Relaxed point defects in RbGeI3 (Pnma)

Each is one defect in a periodic cell, named by the atoms that it adds and removes. Nearby atoms may have rearranged, and its site needn't be the most stable one. Unless it was free, the lattice is the bulk crystal's, which may come from another functional.

As in place of one Ge atom (AsGe11I36Rb12, charge +1), relaxed in r2SCAN+rVV10:
60
Lattice="10.1899 0 0 0 13.3336 0 0 0 16.7818" pbc="T T T"
I 1.712 7.778 0.014
Ge 6.769 3.352 1.036
Ge 6.766 12.184 1.044
Ge 6.738 7.768 1.081
I 4.772 1.105 1.77
I 4.871 5.601 1.873
I 4.873 9.939 1.871
Rb 0.77 1.1 2.918
Rb 0.8 5.532 2.89
Rb 0.791 10.012 2.9
I 8.027 3.317 3.534
I 8.071 7.765 3.542
I 8.023 12.231 3.543
I 2.967 3.334 4.851
I 2.956 7.772 4.862
I 2.977 12.217 4.852
Rb 5.864 1.111 5.572
Rb 5.878 5.556 5.555
Rb 5.878 9.982 5.551
I 9.926 1.106 6.527
I 9.919 5.55 6.539
I 9.918 9.998 6.542
Ge 1.623 3.334 7.365
Ge 1.619 7.778 7.364
Ge 1.629 12.221 7.361
I 3.396 1.114 8.409
I 6.827 3.34 8.382
I 3.393 5.559 8.399
I 6.831 7.772 8.396
I 3.395 10.003 8.402
I 6.832 12.216 8.372
Ge 8.593 1.103 9.42
Ge 8.59 5.55 9.443
Ge 8.591 9.994 9.445
I 0.302 3.318 10.293
I 0.283 7.78 10.287
I 0.304 12.241 10.29
Rb 4.339 3.347 11.204
Rb 4.311 7.785 11.214
Rb 4.337 12.217 11.197
I 7.23 1.109 11.916
I 7.22 5.552 11.954
I 7.223 10.005 11.958
I 2.221 1.117 13.333
I 2.16 5.561 13.253
I 2.165 10.012 13.251
Rb 9.408 3.319 13.882
Rb 9.409 7.784 13.913
Rb 9.4 12.238 13.89
I 5.311 3.216 14.91
I 5.344 7.78 14.884
I 5.308 12.329 14.902
Ge 3.487 5.658 15.724
Ge 3.49 9.983 15.721
As 3.51 1.132 15.794
I 8.547 5.474 16.742
I 8.488 1.11 16.77
I 1.766 3.204 16.771
I 8.551 10.071 16.753
I 1.758 12.314 16.776

As in place of one Ge atom (AsGe11I36Rb12, charge -1), relaxed in r2SCAN+rVV10:
60
Lattice="10.1899 0 0 0 13.3336 0 0 0 16.7818" pbc="T T T"
I 8.489 9.977 0.012
I 1.545 12.23 0.038
I 1.553 7.829 0.098
I 2.052 3.235 0.152
Ge 4.894 2.548 0.394
Ge 6.8 7.59 1.012
Ge 6.592 11.955 1.114
I 4.741 5.773 1.88
I 4.793 9.91 1.952
I 4.523 0.495 2.193
Rb 0.713 5.464 2.846
Rb 0.687 1.094 2.867
Rb 0.781 10.009 2.917
I 8.095 3.258 3.59
I 8.082 7.765 3.566
I 8.055 12.153 3.558
I 2.991 3.295 4.845
I 2.967 7.753 4.886
I 2.927 12.152 5.035
Rb 5.974 5.476 5.421
Rb 5.989 1.13 5.519
Rb 5.89 9.969 5.552
I 10.038 5.561 6.488
I 10.026 1.069 6.566
I 9.972 10.008 6.58
Ge 1.687 3.32 7.337
Ge 1.668 7.759 7.373
Ge 1.643 12.211 7.487
I 3.471 1.122 8.43
I 6.92 3.369 8.363
I 3.476 5.582 8.369
I 6.909 7.779 8.352
I 6.879 12.23 8.389
I 3.468 9.971 8.495
Ge 8.665 1.143 9.446
Ge 8.706 5.607 9.366
Ge 8.636 10.017 9.44
I 0.361 3.318 10.319
I 0.326 7.826 10.296
I 0.292 12.281 10.422
Rb 4.341 3.444 11.168
Rb 4.298 7.787 11.323
Rb 4.368 12.224 11.271
I 7.358 5.642 11.8
I 7.277 1.187 11.905
I 7.244 10.004 11.913
I 2.055 5.665 13.3
I 2.048 10.064 13.306
I 2.697 1.221 13.517
Rb 9.532 3.38 13.998
Rb 9.352 7.805 13.984
Rb 9.34 12.278 14.036
I 5.512 4.099 14.544
As 5.144 1.361 14.866
I 5.295 7.893 14.946
I 5.372 11.846 14.98
Ge 3.446 5.844 15.864
Ge 3.189 10.102 15.911
I 7.793 1.305 16.484
I 8.518 5.568 16.777

As in place of one Ge atom (AsGe11I36Rb12, charge -3), loosely relaxed in r2SCAN+rVV10:
60
Lattice="10.1899 0 0 0 13.3336 0 0 0 16.7818" pbc="T T T"
I 1.847 3.412 0.016
I 8.501 5.65 0.023
Ge 6.101 2.412 0.072
I 1.564 7.94 0.138
I 8.53 9.955 0.091
I 1.738 12.215 0.067
I 8.652 0.856 0.166
Ge 6.71 7.62 0.973
Ge 6.736 12.062 1.159
I 4.737 5.637 1.824
I 4.774 9.958 1.98
I 4.803 0.77 2.084
Rb 0.914 1.155 2.823
Rb 0.769 5.526 2.808
Rb 0.84 10.032 2.926
I 8.216 3.295 3.628
I 8.07 7.775 3.576
I 8.156 12.127 3.684
I 3.048 3.337 4.898
I 3.026 7.751 4.954
I 3.014 12.209 4.998
Rb 5.992 5.469 5.37
Rb 6.032 1.143 5.46
Rb 5.889 9.983 5.527
I 10.05 1.067 6.478
I 10.064 5.596 6.462
I 10.005 9.954 6.555
Ge 1.641 3.332 7.374
Ge 1.681 7.768 7.437
Ge 1.631 12.242 7.456
I 6.74 7.74 8.249
I 6.797 3.313 8.338
I 6.771 12.261 8.341
I 3.395 1.111 8.502
I 3.43 5.514 8.496
I 3.424 10.017 8.589
Ge 8.592 5.57 9.301
Ge 8.559 1.119 9.419
Ge 8.535 10.009 9.361
I 0.216 3.417 10.197
I 0.207 7.823 10.256
I 0.158 12.114 10.278
Rb 4.062 3.266 11.427
Rb 4.252 7.747 11.397
Rb 4.206 12.348 11.558
I 7.275 5.588 11.75
I 7.227 1.172 11.85
I 7.149 10.027 11.834
I 1.714 1.111 13.054
I 1.884 5.654 13.287
I 2.077 10.005 13.33
Rb 9.26 7.832 13.981
Rb 9.341 12.19 14.012
Rb 9.279 3.285 14.15
I 5.415 4.256 14.588
As 5.186 1.493 14.84
I 5.395 7.931 14.946
I 5.54 11.983 15.083
Ge 3.279 5.688 15.912
Ge 3.364 10.114 15.959

As in place of one Ge atom (AsGe11I36Rb12, charge -2, atomic moments summing to 0.5 μB), loosely relaxed in r2SCAN+rVV10:
60
Lattice="10.1899 0 0 0 13.3336 0 0 0 16.7818" pbc="T T T"
I 8.198 1.192 0.038
I 8.521 5.568 0.001
I 8.53 9.993 0.004
I 2.194 3.267 0.125
I 1.59 7.828 0.104
I 1.63 12.213 0.053
Ge 5.348 2.433 0.276
Ge 6.786 7.627 1.008
Ge 6.699 12.037 1.118
I 4.8 5.756 1.878
I 4.819 9.913 1.951
I 4.611 0.524 2.164
Rb 0.698 1.131 2.798
Rb 0.753 5.46 2.803
Rb 0.817 10.003 2.899
I 8.102 7.773 3.57
I 8.103 12.142 3.613
I 8.118 3.299 3.659
I 2.999 3.296 4.841
I 2.994 7.758 4.909
I 2.943 12.178 5.006
Rb 5.962 5.499 5.433
Rb 5.988 1.134 5.497
Rb 5.888 9.987 5.541
I 10.012 1.071 6.55
I 10.05 5.597 6.473
I 9.98 9.986 6.57
Ge 1.664 3.322 7.342
Ge 1.672 7.758 7.394
Ge 1.628 12.211 7.474
I 6.827 7.777 8.312
I 3.432 1.123 8.444
I 6.857 3.338 8.37
I 3.457 5.549 8.422
I 6.824 12.258 8.391
I 3.449 10.014 8.542
Ge 8.662 5.599 9.327
Ge 8.621 1.144 9.445
Ge 8.595 10.031 9.424
I 0.289 3.402 10.236
I 0.286 7.824 10.276
I 0.222 12.187 10.34
Rb 4.167 3.328 11.29
Rb 4.304 7.777 11.348
Rb 4.271 12.312 11.415
I 7.343 5.633 11.769
I 7.265 1.193 11.91
I 7.222 10.042 11.906
I 1.949 1.135 13.139
I 2.033 5.659 13.322
I 2.072 10.028 13.32
Rb 9.326 7.809 13.987
Rb 9.38 12.304 14.05
Rb 9.48 3.35 14.086
I 5.536 4.108 14.541
As 4.979 1.377 14.795
I 5.357 7.91 14.947
I 5.424 11.927 15.028
Ge 3.465 5.768 15.891
Ge 3.269 10.092 15.93

As in place of one Ge atom (AsGe11I36Rb12, atomic moments summing to 0.6 μB), relaxed in r2SCAN+rVV10:
60
Lattice="10.1899 0 0 0 13.3336 0 0 0 16.7818" pbc="T T T"
I 1.701 7.791 0.046
I 8.582 10.004 0.043
I 1.562 3.587 0.113
Ge 6.701 3.336 1.016
Ge 6.697 7.754 1.04
Ge 6.747 12.144 0.96
I 4.773 1.092 1.757
I 4.833 5.57 1.891
I 4.847 10.009 1.869
Rb 0.795 1.146 2.811
Rb 0.737 5.619 2.939
Rb 0.811 10.033 2.881
I 8.022 3.322 3.52
I 8.049 12.244 3.516
I 8.042 7.777 3.553
I 2.97 12.246 4.845
I 2.961 3.334 4.85
I 2.984 7.788 4.867
Rb 5.884 1.111 5.53
Rb 5.886 5.55 5.544
Rb 5.895 10.013 5.53
I 9.942 1.112 6.506
I 9.93 5.547 6.54
I 9.957 9.998 6.499
Ge 1.633 3.326 7.361
Ge 1.635 7.786 7.364
Ge 1.631 12.226 7.355
I 3.407 1.111 8.421
I 6.814 3.334 8.382
I 3.403 5.558 8.413
I 6.823 7.771 8.373
I 3.407 10.004 8.409
I 6.818 12.222 8.372
Ge 8.592 1.104 9.432
Ge 8.588 5.549 9.443
Ge 8.606 9.984 9.413
I 0.292 3.321 10.294
I 0.284 7.771 10.275
I 0.297 12.241 10.288
Rb 4.322 3.346 11.253
Rb 4.327 7.772 11.251
Rb 4.359 12.217 11.258
I 7.247 1.112 11.943
I 7.284 9.968 11.881
I 7.238 5.545 11.955
I 2.18 9.998 13.234
I 2.203 1.101 13.337
I 2.127 5.566 13.259
Rb 9.425 3.342 13.928
Rb 9.423 7.795 13.936
Rb 9.414 12.196 13.93
I 5.398 7.768 14.906
I 5.578 11.927 14.854
I 5.237 3.255 14.958
Ge 3.624 9.958 15.689
As 3.491 1.093 15.769
Ge 3.346 5.563 15.832
I 8.488 1.125 16.729
I 8.406 5.577 16.739
I 1.806 12.292 16.738
